Relaxed crystal structures

Cu2SiSe3 (Imm2), relaxed in r2SCAN:
{"group": "Imm2", "cell": {"a": 3.893, "b": 11.552, "c": 5.534}, "sites": [["Cu", "4d", 0, 0.3357, 0], ["Si", "2a", 0, 0, 0.0334], ["Se", "2b", 0, 0.5, 0.2721], ["Se", "4d", 0, 0.1653, 0.2514]]}
